Relaxed structures from a DFT study of the surface groups on hydroxylated monoclinic ZrO2(-111), with 2.3 terminal OH, 2.3 bridging OH and 2.3 H2O per nm²

They can include metastable forms, forms that only their symmetry keeps from distorting, and reference structures, such as a clean host or a free molecule. Many lattices were held, and may come from another functional. Learned potentials proposed many of the starting structures, and made any amorphous part.

A slab (24 H, 84 O and 36 Zr atoms), relaxed in r2SCAN+rVV10 with the first 54 atoms held:
144
Lattice="11.9703 0 0 -4.9808 11.1149 0 0 0 21" pbc="T T F"
H 0.212 4.119 4.75
H 5.86 0.413 4.751
H 6.529 7.819 4.75
H 2.756 1.686 4.886
H 9.077 5.382 4.892
H 3.428 9.094 4.888
O 3.111 2.58 4.991
H 2.304 3.185 4.954
O -2.541 6.278 4.992
H 8.622 6.88 4.953
O 3.781 9.988 4.992
H 2.974 10.592 4.953
O 6.649 0.411 5.301
O 0.999 4.117 5.302
O 7.317 7.815 5.301
H 7.423 2.475 5.541
H 1.771 6.178 5.543
H -3.879 9.885 5.541
O 7.936 3.178 5.977
O 2.284 6.881 5.977
O -3.366 10.587 5.977
O 10.723 0.509 6.555
O 5.073 4.215 6.555
O -0.578 7.92 6.555
O 4.259 0.51 6.69
O -1.391 4.214 6.691
O 4.928 7.92 6.691
Zr 9.599 2.321 7.101
Zr 3.948 6.026 7.1
Zr -1.702 9.731 7.1
Zr 3.822 2.596 7.191
Zr -1.828 6.301 7.191
Zr 4.492 10.006 7.191
O 8.315 0.715 7.264
O 1.773 2 7.316
O 2.665 4.42 7.265
O 8.094 5.705 7.318
O -2.986 8.125 7.263
O 2.442 9.41 7.315
Zr 6.312 0.16 7.362
Zr 0.662 3.865 7.362
Zr 6.982 7.569 7.362
Zr 0.514 0.441 7.662
Zr 6.834 4.146 7.662
Zr 1.183 7.851 7.662
O 5.869 2.146 7.978
O 0.219 5.851 7.978
O 6.539 9.556 7.978
O -0.573 2.288 8.247
O 5.747 5.994 8.247
O 0.096 9.698 8.247
O 8.567 3.174 8.575
O 2.917 6.88 8.575
O -2.733 10.584 8.575
O 3.772 2.895 9.246
O -1.878 6.6 9.246
O 4.442 10.305 9.246
O 6.675 0.199 9.63
O 1.025 3.904 9.63
O 7.345 7.609 9.63
O 0.223 0.335 9.8
O 6.542 4.04 9.799
O 0.892 7.745 9.799
Zr 5.518 2.044 10.153
Zr -0.132 5.749 10.153
Zr 6.188 9.454 10.153
O 4.25 0.458 10.409
Zr -0.255 2.346 10.413
O -1.4 4.163 10.41
Zr 6.064 6.051 10.413
O 4.92 7.868 10.41
Zr 0.414 9.756 10.413
O 9.737 1.737 10.592
Zr 8.59 3.557 10.597
O 4.086 5.442 10.592
Zr 2.939 7.263 10.597
O -1.564 9.147 10.592
Zr -2.711 10.967 10.597
Zr 8.471 0.148 10.83
Zr 2.821 3.853 10.83
Zr -2.829 7.558 10.831
O 1.789 1.86 11.202
O 8.109 5.565 11.202
O 2.459 9.27 11.202
O 7.311 1.998 11.365
O 1.661 5.703 11.365
O -3.989 9.408 11.365
O 4.571 3.005 11.738
O -1.08 6.71 11.739
O 5.24 10.415 11.739
O -0.249 2.697 12.444
O 6.072 6.402 12.444
O 0.421 10.107 12.444
O 8.914 3.61 12.756
O 3.264 7.315 12.755
O -2.387 11.02 12.756
O 8.119 0.043 12.991
O 2.469 3.748 12.992
O -3.181 7.453 12.992
Zr 1.503 1.752 13.346
Zr 7.823 5.457 13.345
Zr 2.172 9.162 13.346
Zr 7.674 2.025 13.617
Zr 2.024 5.73 13.618
Zr -3.626 9.435 13.618
O 0.25 0.188 13.697
O 5.665 1.471 13.706
O 6.57 3.893 13.696
O 0.015 5.176 13.705
O 0.92 7.598 13.697
O 6.334 8.881 13.706
Zr 4.517 3.301 13.787
Zr -1.134 7.006 13.787
Zr 5.186 10.711 13.787
Zr -1.27 3.581 13.919
Zr 5.051 7.286 13.919
Zr -0.6 10.991 13.919
O 9.722 1.679 14.308
O 4.071 5.384 14.308
O -1.579 9.088 14.308
O 3.265 1.687 14.449
O -2.386 5.392 14.449
O 3.934 9.098 14.449
O 0.408 2.736 15.025
O 6.728 6.441 15.025
O 1.077 10.146 15.026
H 0.921 3.452 15.447
H 7.241 7.156 15.447
H 1.591 10.861 15.447
O 7.32 1.726 15.676
O 1.671 5.43 15.676
O -3.98 9.136 15.676
H 6.022 2.681 16.03
O 5.221 3.294 15.997
H 0.372 6.385 16.03
O -0.429 6.998 15.997
H 6.691 10.091 16.03
O 5.891 10.704 15.997
H 11.236 0.479 16.108
H 5.585 4.184 16.109
H -0.064 7.888 16.108
H 8.11 1.717 16.226
H 2.46 5.421 16.226
H -3.191 9.125 16.226

A slab (24 H, 84 O and 36 Zr atoms), relaxed in rev-vdW-DF2 with the first 54 atoms held:
144
Lattice="11.9703 0 0 -4.9808 11.1149 0 0 0 21" pbc="T T F"
H 0.212 4.119 4.75
H 5.86 0.413 4.751
H 6.529 7.819 4.75
H 2.756 1.686 4.886
H 9.077 5.382 4.892
H 3.428 9.094 4.888
O 3.111 2.58 4.991
H 2.304 3.185 4.954
O -2.541 6.278 4.992
H 8.622 6.88 4.953
O 3.781 9.988 4.992
H 2.974 10.592 4.953
O 6.649 0.411 5.301
O 0.999 4.117 5.302
O 7.317 7.815 5.301
H 7.423 2.475 5.541
H 1.771 6.178 5.543
H -3.879 9.885 5.541
O 7.936 3.178 5.977
O 2.284 6.881 5.977
O -3.366 10.587 5.977
O 10.723 0.509 6.555
O 5.073 4.215 6.555
O -0.578 7.92 6.555
O 4.259 0.51 6.69
O -1.391 4.214 6.691
O 4.928 7.92 6.691
Zr 9.599 2.321 7.101
Zr 3.948 6.026 7.1
Zr -1.702 9.731 7.1
Zr 3.822 2.596 7.191
Zr -1.828 6.301 7.191
Zr 4.492 10.006 7.191
O 8.315 0.715 7.264
O 1.773 2 7.316
O 2.665 4.42 7.265
O 8.094 5.705 7.318
O -2.986 8.125 7.263
O 2.442 9.41 7.315
Zr 6.312 0.16 7.362
Zr 0.662 3.865 7.362
Zr 6.982 7.569 7.362
Zr 0.514 0.441 7.662
Zr 6.834 4.146 7.662
Zr 1.183 7.851 7.662
O 5.869 2.146 7.978
O 0.219 5.851 7.978
O 6.539 9.556 7.978
O -0.573 2.288 8.247
O 5.747 5.994 8.247
O 0.096 9.698 8.247
O 8.567 3.174 8.575
O 2.917 6.88 8.575
O -2.733 10.584 8.575
O 3.766 2.893 9.254
O -1.884 6.599 9.255
O 4.436 10.303 9.254
O 6.677 0.2 9.637
O 1.027 3.905 9.637
O 7.347 7.61 9.637
O 0.22 0.331 9.809
O 6.54 4.036 9.809
O 0.889 7.741 9.809
Zr 5.514 2.042 10.16
Zr -0.136 5.747 10.16
Zr 6.184 9.452 10.16
O 4.245 0.456 10.422
Zr -0.253 2.346 10.424
O -1.406 4.161 10.421
Zr 6.067 6.051 10.424
O 4.914 7.866 10.421
Zr 0.416 9.756 10.424
O 9.735 1.731 10.6
Zr 8.582 3.549 10.61
O 4.085 5.437 10.6
Zr 2.932 7.254 10.61
O -1.566 9.141 10.6
Zr -2.719 10.959 10.61
Zr 8.47 0.144 10.852
Zr 2.819 3.849 10.852
Zr -2.831 7.554 10.852
O 1.786 1.856 11.218
O 8.106 5.561 11.219
O 2.455 9.266 11.219
O 7.304 1.99 11.389
O 1.654 5.695 11.389
O -3.996 9.4 11.389
O 4.571 3 11.761
O -1.08 6.705 11.762
O 5.24 10.41 11.762
O -0.259 2.687 12.465
O 6.061 6.392 12.465
O 0.41 10.096 12.465
O 8.91 3.604 12.775
O 3.259 7.309 12.775
O -2.391 11.014 12.775
O 8.112 0.033 13.02
O 2.462 3.738 13.02
O -3.188 7.443 13.02
Zr 1.497 1.745 13.37
Zr 7.816 5.45 13.37
Zr 2.166 9.155 13.37
Zr 7.668 2.019 13.649
Zr 2.018 5.724 13.649
Zr -3.633 9.429 13.649
O 0.243 0.18 13.734
O 5.658 1.461 13.73
O 6.563 3.885 13.734
O 0.008 5.166 13.73
O 0.912 7.59 13.735
O 6.328 8.871 13.73
Zr 4.507 3.289 13.82
Zr -1.143 6.994 13.82
Zr 5.177 10.699 13.82
Zr -1.276 3.569 13.953
Zr 5.044 7.274 13.953
Zr -0.607 10.978 13.953
O 9.711 1.671 14.347
O 4.061 5.375 14.347
O -1.59 9.08 14.347
O 3.256 1.674 14.49
O -2.394 5.379 14.49
O 3.926 9.084 14.49
O 0.403 2.729 15.064
O 6.723 6.434 15.064
O 1.073 10.139 15.064
H 0.92 3.457 15.488
H 7.24 7.163 15.488
H 1.59 10.868 15.488
O 7.304 1.696 15.716
O 1.653 5.401 15.717
O -3.997 9.106 15.717
O 5.206 3.278 16.045
O -0.445 6.983 16.046
O 5.876 10.69 16.045
H 6.016 2.656 16.082
H 0.365 6.361 16.082
H 6.685 10.066 16.082
H 11.225 0.473 16.171
H 5.573 4.177 16.172
H -0.078 7.881 16.173
H 8.098 1.687 16.278
H 2.448 5.392 16.278
H -3.203 9.099 16.278

A slab (24 H, 84 O and 36 Zr atoms), relaxed in PBEsol with the first 54 atoms held:
144
Lattice="11.9703 0 0 -4.9808 11.1149 0 0 0 21" pbc="T T F"
H 0.212 4.119 4.75
H 5.86 0.413 4.751
H 6.529 7.819 4.75
H 2.756 1.686 4.886
H 9.077 5.382 4.892
H 3.428 9.094 4.888
O 3.111 2.58 4.991
H 2.304 3.185 4.954
O -2.541 6.278 4.992
H 8.622 6.88 4.953
O 3.781 9.988 4.992
H 2.974 10.592 4.953
O 6.649 0.411 5.301
O 0.999 4.117 5.302
O 7.317 7.815 5.301
H 7.423 2.475 5.541
H 1.771 6.178 5.543
H -3.879 9.885 5.541
O 7.936 3.178 5.977
O 2.284 6.881 5.977
O -3.366 10.587 5.977
O 10.723 0.509 6.555
O 5.073 4.215 6.555
O -0.578 7.92 6.555
O 4.259 0.51 6.69
O -1.391 4.214 6.691
O 4.928 7.92 6.691
Zr 9.599 2.321 7.101
Zr 3.948 6.026 7.1
Zr -1.702 9.731 7.1
Zr 3.822 2.596 7.191
Zr -1.828 6.301 7.191
Zr 4.492 10.006 7.191
O 8.315 0.715 7.264
O 1.773 2 7.316
O 2.665 4.42 7.265
O 8.094 5.705 7.318
O -2.986 8.125 7.263
O 2.442 9.41 7.315
Zr 6.312 0.16 7.362
Zr 0.662 3.865 7.362
Zr 6.982 7.569 7.362
Zr 0.514 0.441 7.662
Zr 6.834 4.146 7.662
Zr 1.183 7.851 7.662
O 5.869 2.146 7.978
O 0.219 5.851 7.978
O 6.539 9.556 7.978
O -0.573 2.288 8.247
O 5.747 5.994 8.247
O 0.096 9.698 8.247
O 8.567 3.174 8.575
O 2.917 6.88 8.575
O -2.733 10.584 8.575
O 3.767 2.887 9.239
O -1.883 6.593 9.239
O 4.437 10.297 9.239
O 6.669 0.199 9.625
O 1.019 3.904 9.625
O 7.339 7.609 9.625
O 0.222 0.332 9.79
O 6.542 4.037 9.79
O 0.891 7.742 9.79
Zr 5.509 2.035 10.139
Zr -0.142 5.74 10.14
Zr 6.178 9.445 10.139
O 4.244 0.455 10.407
Zr -0.254 2.345 10.4
O -1.406 4.16 10.407
Zr 6.066 6.05 10.4
O 4.914 7.864 10.407
Zr 0.415 9.755 10.4
O 9.732 1.737 10.577
Zr 8.58 3.552 10.59
O 4.082 5.442 10.577
Zr 2.929 7.257 10.59
O -1.569 9.147 10.578
Zr -2.721 10.962 10.59
Zr 8.473 0.152 10.824
Zr 2.823 3.857 10.823
Zr -2.828 7.562 10.824
O 1.779 1.857 11.192
O 8.099 5.562 11.193
O 2.449 9.267 11.193
O 7.308 1.993 11.352
O 1.657 5.698 11.352
O -3.993 9.403 11.352
O 4.569 3.011 11.719
O -1.081 6.717 11.719
O 5.239 10.421 11.719
O -0.266 2.679 12.427
O 6.054 6.384 12.427
O 0.404 10.089 12.427
O 8.896 3.603 12.741
O 3.246 7.308 12.74
O -2.405 11.013 12.74
O 8.113 0.038 12.968
O 2.463 3.743 12.968
O -3.187 7.448 12.969
Zr 1.488 1.748 13.327
Zr 7.808 5.453 13.328
Zr 2.157 9.158 13.328
Zr 7.665 2.021 13.586
Zr 2.014 5.726 13.586
Zr -3.636 9.431 13.586
O 0.244 0.182 13.701
O 5.65 1.467 13.658
O 6.564 3.886 13.7
O 0 5.172 13.658
O 0.913 7.591 13.699
O 6.32 8.877 13.66
Zr 4.502 3.291 13.768
Zr -1.148 6.996 13.768
Zr 5.172 10.701 13.767
Zr -1.278 3.576 13.893
Zr 5.042 7.281 13.892
Zr -0.608 10.986 13.893
O 9.696 1.677 14.298
O 4.046 5.382 14.297
O -1.605 9.087 14.297
O 3.26 1.682 14.411
O -2.391 5.387 14.412
O 3.929 9.092 14.412
O 0.407 2.763 14.986
O 6.726 6.469 14.987
O 1.076 10.174 14.987
H 0.913 3.528 15.374
H 7.233 7.234 15.373
H 1.583 10.938 15.374
O 7.258 1.644 15.635
O 1.608 5.348 15.635
O -4.041 9.053 15.636
H 6.027 2.585 15.966
O 5.213 3.224 15.96
H 0.378 6.29 15.966
O -0.436 6.93 15.96
H 6.699 9.995 15.964
O 5.884 10.633 15.959
H 11.245 0.41 16.086
H 5.595 4.116 16.085
H -0.054 7.821 16.084
H 8.05 1.637 16.201
H 2.399 5.346 16.202
H -3.249 9.056 16.202
